Relaxed crystal structures

NaNO3 (R-3c), relaxed in r2SCAN:
{"group": "R-3c", "cell": {"a": 5.074, "c": 16.388}, "sites": [["Na", "6b", 0, 0, 0], ["N", "6a", 0, 0, 0.25], ["O", "18e", 0.2466, 0, 0.25]]}

KNO3 (Pnma), relaxed in r2SCAN:
{"group": "Pmcn", "cell": {"a": 5.422, "b": 9.2, "c": 6.225}, "sites": [["K", "4c", 0.25, 0.4164, 0.7543], ["N", "4c", 0.25, 0.7539, 0.9083], ["O", "4c", 0.25, 0.8901, 0.9049], ["O", "8d", 0.4503, 0.6856, 0.9081]]}

KPO3 (Pnma), relaxed in r2SCAN:
{"group": "Pnma", "cell": {"a": 4.451, "b": 5.833, "c": 12.433}, "sites": [["K", "4c", 0.7766, 0.75, 0.4082], ["P", "4c", 0.3285, 0.25, 0.3275], ["O", "4c", 0.6768, 0.25, 0.2906], ["O", "8d", 0.2684, 0.03, 0.384]]}

CsPO3 (P21/c), relaxed in r2SCAN:
{"group": "P2_1/n", "cell": {"a": 12.723, "b": 4.322, "c": 6.829, "beta": 95.81}, "sites": [["Cs", "4e", 0.4094, 0.6331, 0.7252], ["P", "4e", 0.3178, -0.0032, 0.1868], ["O", "4e", 0.2779, 0.2479, 0.3391], ["O", "4e", 0.321, 0.1394, 0.9891], ["O", "4e", 0.4142, 0.8527, 0.2897]]}

RbPO3 (P21/c), relaxed in r2SCAN:
{"group": "P2_1/n", "cell": {"a": 12.143, "b": 4.234, "c": 6.49, "beta": 96.15}, "sites": [["Rb", "4e", 0.4084, 0.6394, 0.7223], ["P", "4e", 0.321, 0.9932, 0.1818], ["O", "4e", 0.2811, 0.2451, 0.3461], ["O", "4e", 0.3233, 0.1433, 0.975], ["O", "4e", 0.422, 0.8405, 0.2868]]}

KPO3 (P21/c), relaxed in r2SCAN:
{"group": "P2_1/n", "cell": {"a": 11.709, "b": 4.149, "c": 6.236, "beta": 96.75}, "sites": [["K", "4e", 0.4068, 0.6426, 0.7194], ["P", "4e", 0.3238, 0.9867, 0.1783], ["O", "4e", 0.2838, 0.239, 0.3526], ["O", "4e", 0.3254, 0.1434, 0.9642], ["O", "4e", 0.4286, 0.8262, 0.2863]]}

NaPO3 (P21/c), relaxed in r2SCAN:
{"group": "P2_1/n", "cell": {"a": 11.706, "b": 4.213, "c": 5.436, "beta": 89.19}, "sites": [["Na", "4e", 0.3838, 0.3888, 0.6886], ["P", "4e", 0.3284, 0.7976, 0.1675], ["O", "4e", 0.2797, 0.0587, 0.3571], ["O", "4e", 0.3408, -0.0718, 0.9142], ["O", "4e", 0.4229, 0.6355, 0.2953]]}

NaPO3 (C2/c), relaxed in r2SCAN:
{"group": "C2/c", "cell": {"a": 10.112, "b": 9.897, "c": 4.779, "beta": 98.24}, "sites": [["Na", "4e", 0, 0.8976, 0.25], ["Na", "4e", 0, 0.287, 0.25], ["P", "8f", 0.2834, 0.0882, 0.2237], ["O", "8f", 0.1348, 0.0911, 0.1845], ["O", "8f", 0.3629, 0.2097, 0.3162], ["O", "8f", 0.3364, 0.0357, -0.0624]]}

KPO3 (Pbcm), relaxed in r2SCAN:
{"group": "Pbcm", "cell": {"a": 5.339, "b": 10.701, "c": 4.892}, "sites": [["K", "4d", 0.9589, 0.3953, 0.25], ["P", "4d", 0.4852, 0.1625, 0.25], ["O", "4d", 0.2073, 0.153, 0.25], ["O", "4d", 0.6519, 0.052, 0.25], ["O", "4c", 0.5809, 0.25, 0]]}

NaSbO3 (R-3), relaxed in r2SCAN:
{"group": "R-3", "cell": {"a": 5.313, "c": 15.906}, "sites": [["Na", "6c", 0, 0, 0.3604], ["Sb", "6c", 0, 0, 0.1608], ["O", "18f", 0.3232, 0.0446, 0.2371]]}

RbPO3 (Pbcm), relaxed in r2SCAN:
{"group": "Pbcm", "cell": {"a": 5.555, "b": 11.408, "c": 4.931}, "sites": [["Rb", "4d", 0.9646, 0.3945, 0.25], ["P", "4d", 0.4891, 0.1677, 0.25], ["O", "4d", 0.2226, 0.156, 0.25], ["O", "4d", 0.6536, 0.0655, 0.25], ["O", "4c", 0.5771, 0.25, 0]]}
